Relaxed structures from a DFT study of the aqueous cleavage of the Si-Si bond of SiH(SiH3)2-SiH3 (a cluster model of silicon) by water (helped by F⁻); 3 further explicit waters

They can include metastable forms and fragments. Learned potentials proposed many of the starting structures.

The reactants' complex (1 F, 18 H, 4 O and 4 Si atoms, charge -1, singlet), relaxed in B3LYP-D4 in a continuum of water:
27
pbc="F F F"
Si 0.982 -0.813 1.682
Si 0.485 1.475 1.851
Si 1.558 2.804 0.241
Si -1.838 1.759 1.687
O -2.81 -2.082 0.03
F -1.265 -2.139 -2.06
O 2.024 -0.283 -1.848
O 1.167 -2.981 -1.824
O -0.683 0.371 -2.252
H 2.422 -1.052 1.407
H 0.17 -1.442 0.613
H 0.636 -1.472 2.971
H 0.93 1.943 3.197
H 1.431 4.237 0.625
H 0.941 2.627 -1.096
H 3.005 2.473 0.151
H -2.557 0.858 2.628
H -2.234 3.162 1.98
H -2.274 1.431 0.303
H -2.199 -2.11 -0.758
H -2.261 -1.749 0.754
H 1.862 -1.251 -1.804
H 1.118 0.08 -1.961
H 1.253 -3.369 -0.94
H 0.208 -2.7 -1.892
H -0.956 -0.589 -2.18
H -1.115 0.812 -1.505

The products' complex (1 F, 18 H, 4 O and 4 Si atoms, charge -1, singlet), relaxed in B3LYP-D4 in a continuum of water:
27
pbc="F F F"
Si 0.211 2.09 -1.858
Si -0.033 1.519 0.415
Si -2.333 1.426 0.925
Si -0.636 -1.704 3.085
O 3.51 0.256 -0.102
F 0.509 -1.781 -0.809
O 0.799 0.132 0.78
O 2.537 -1.188 -2.316
O -1.9 -1.811 -1.8
H -0.502 3.366 -2.138
H 1.641 2.264 -2.23
H -0.369 1.036 -2.732
H 0.567 2.599 1.245
H -2.596 1.211 2.372
H -2.952 2.721 0.527
H -3.015 0.344 0.164
H -1.32 -2.543 4.104
H -1.528 -1.565 1.91
H -0.355 -0.374 3.674
H 2.647 0.272 0.361
H 0.655 -0.668 0.167
H 0.628 -2.368 2.691
H 3.289 -0.207 -0.94
H 1.723 -1.433 -1.793
H 2.218 -0.62 -3.032
H -2.409 -1.188 -1.261
H -0.984 -1.789 -1.412

An intermediate (1 F, 18 H, 4 O and 4 Si atoms, charge -1, singlet), relaxed in B3LYP-D4 in a continuum of water:
27
pbc="F F F"
Si 0.764 2.381 2.087
Si 0.579 0.707 0.172
Si 2.504 -0.316 1.029
Si 0.934 2.497 -1.298
O -3.233 -2.486 -0.968
F -0.291 -2.978 2.214
O -0.631 -2.886 -0.175
O 0.21 -0.565 -1.148
O -2.227 -0.292 -2.261
H 2.06 3.089 2.386
H -0.215 3.524 1.995
H 0.409 1.765 3.417
H -0.778 0.405 0.722
H 3.639 0.651 0.995
H 2.324 -0.707 2.458
H 2.969 -1.545 0.315
H 1.132 2.14 -2.736
H -0.223 3.441 -1.264
H 2.132 3.281 -0.881
H -2.98 -1.647 -1.433
H -1.596 -2.837 -0.393
H -0.443 -2.924 1.205
H -0.258 -2.031 -0.547
H -3.806 -2.206 -0.238
H 0.91 -0.675 -1.811
H -1.307 -0.341 -1.881
H -2.578 0.559 -1.959

An intermediate (1 F, 18 H, 4 O and 4 Si atoms, charge -1, singlet), relaxed in B3LYP-D4 in a continuum of water:
27
pbc="F F F"
Si 2.237 -1.927 1.716
Si -0.027 -1.553 1.229
Si -0.625 -2.597 -0.796
Si -2.88 0.741 -0.554
O 0.693 2.251 2.666
F 1.739 3.526 0.304
O 1.44 1.358 -0.672
O -0.233 0.103 1.103
O -0.058 1.222 -2.935
H 3.092 -1.459 0.594
H 2.649 -1.207 2.951
H 2.477 -3.381 1.917
H -0.866 -2.106 2.331
H -2.094 -2.638 -1.017
H -0.122 -3.999 -0.806
H 0.002 -1.875 -1.936
H -2.63 0.779 -2.064
H -4.056 -0.223 -0.587
H -3.663 2.043 -0.46
H 1.073 2.805 1.959
H 1.608 2.61 -0.16
H 0.867 0.878 -0.024
H 0.926 1.343 -1.522
H 0.351 1.466 2.186
H -1.127 0.374 0.629
H 0.187 0.43 -3.44
H -0.961 1.036 -2.612
